Relaxed structures from a DFT study of rutile TiO2 with 1 Zr for Ti in 8 formula units; (110) film clamped to the lattice of MoO2

They can include metastable forms, forms that only their symmetry keeps from distorting, and reference structures, such as a clean host or a free molecule. Many lattices were held, and may come from another functional. Learned potentials proposed many of the starting structures, and made any amorphous part.

A crystal, started in the rutile structure (Ti7ZrO16), relaxed in PBEsol while clamped as a (110) film:
{"group": "Cm", "cell": {"a": 13.063, "b": 6.63, "c": 6.9, "beta": 121.87}, "sites": [["O", "2a", 0.1226, 0, 0.3101], ["O", "2a", 0.1251, 0.5, 0.4341], ["O", "2a", 0.1277, 0, 0.9332], ["O", "2a", 0.1308, 0.5, 0.8243], ["O", "2a", 0.3732, 0, 0.5633], ["O", "2a", 0.3735, 0.5, 0.6749], ["O", "2a", 0.3779, 0, 0.1881], ["O", "2a", 0.3781, 0.5, 0.06], ["O", "4b", 0.0127, 0.2018, 0.5111], ["O", "4b", 0.2398, 0.2976, 0.2419], ["O", "4b", 0.2536, 0.196, 0.7509], ["O", "4b", 0.4978, 0.1953, 0.9977], ["Ti", "2a", 0.0007, 0, 0.971], ["Ti", "2a", 0.0021, 0.5, 0.5313], ["Ti", "2a", 0.1205, 0.5, 0.1623], ["Ti", "2a", 0.1322, 0, 0.586], ["Ti", "2a", 0.2498, 0, 0.2459], ["Ti", "2a", 0.2508, 0.5, 0.7558], ["Ti", "2a", 0.3748, 0, 0.9134], ["Zr", "2a", 0.3758, 0.5, 0.3577]]}

A crystal, started in the rutile structure (Ti7ZrO16), relaxed in r2SCAN+rVV10 while clamped as a (110) film:
{"group": "Cm", "cell": {"a": 13.086, "b": 6.624, "c": 6.896, "beta": 121.79}, "sites": [["O", "2a", 0.1227, 0, 0.9347], ["O", "2a", 0.1251, 0.5, 0.8166], ["O", "2a", 0.1271, 0, 0.3221], ["O", "2a", 0.1305, 0.5, 0.4364], ["O", "2a", 0.3733, 0, 0.1831], ["O", "2a", 0.3735, 0.5, 0.0717], ["O", "2a", 0.3774, 0, 0.5677], ["O", "2a", 0.3776, 0.5, 0.6958], ["O", "4b", 0.0124, 0.2022, 0.5143], ["O", "4b", 0.2397, 0.2973, 0.2377], ["O", "4b", 0.2534, 0.1959, 0.7563], ["O", "4b", 0.4977, 0.1953, 0.9977], ["Ti", "2a", 0.0005, 0, 0.03], ["Ti", "2a", 0.002, 0.5, 0.4726], ["Ti", "2a", 0.1204, 0.5, 0.0795], ["Ti", "2a", 0.1318, 0, 0.677], ["Ti", "2a", 0.2495, 0, 0.2537], ["Ti", "2a", 0.2506, 0.5, 0.7452], ["Ti", "2a", 0.3747, 0, 0.8372], ["Zr", "2a", 0.3757, 0.5, 0.3929]]}

A crystal, started in the rutile structure (Ti7ZrO16), relaxed in LDA while clamped as a (110) film:
{"group": "Cm", "cell": {"a": 12.979, "b": 6.573, "c": 6.839, "beta": 121.79}, "sites": [["O", "2a", 0.1224, 0, 0.3104], ["O", "2a", 0.1247, 0.5, 0.4335], ["O", "2a", 0.128, 0, 0.9314], ["O", "2a", 0.131, 0.5, 0.8267], ["O", "2a", 0.3729, 0, 0.5655], ["O", "2a", 0.3732, 0.5, 0.674], ["O", "2a", 0.3784, 0, 0.1882], ["O", "2a", 0.3786, 0.5, 0.0602], ["O", "4b", 0.0129, 0.2026, 0.5121], ["O", "4b", 0.2395, 0.2969, 0.2415], ["O", "4b", 0.2537, 0.1969, 0.7511], ["O", "4b", 0.4978, 0.1962, 0.9967], ["Ti", "2a", 0.0009, 0, 0.9714], ["Ti", "2a", 0.002, 0.5, 0.532], ["Ti", "2a", 0.1204, 0.5, 0.1601], ["Ti", "2a", 0.1321, 0, 0.5883], ["Ti", "2a", 0.25, 0, 0.2457], ["Ti", "2a", 0.2506, 0.5, 0.755], ["Ti", "2a", 0.375, 0, 0.9111], ["Zr", "2a", 0.3758, 0.5, 0.3578]]}
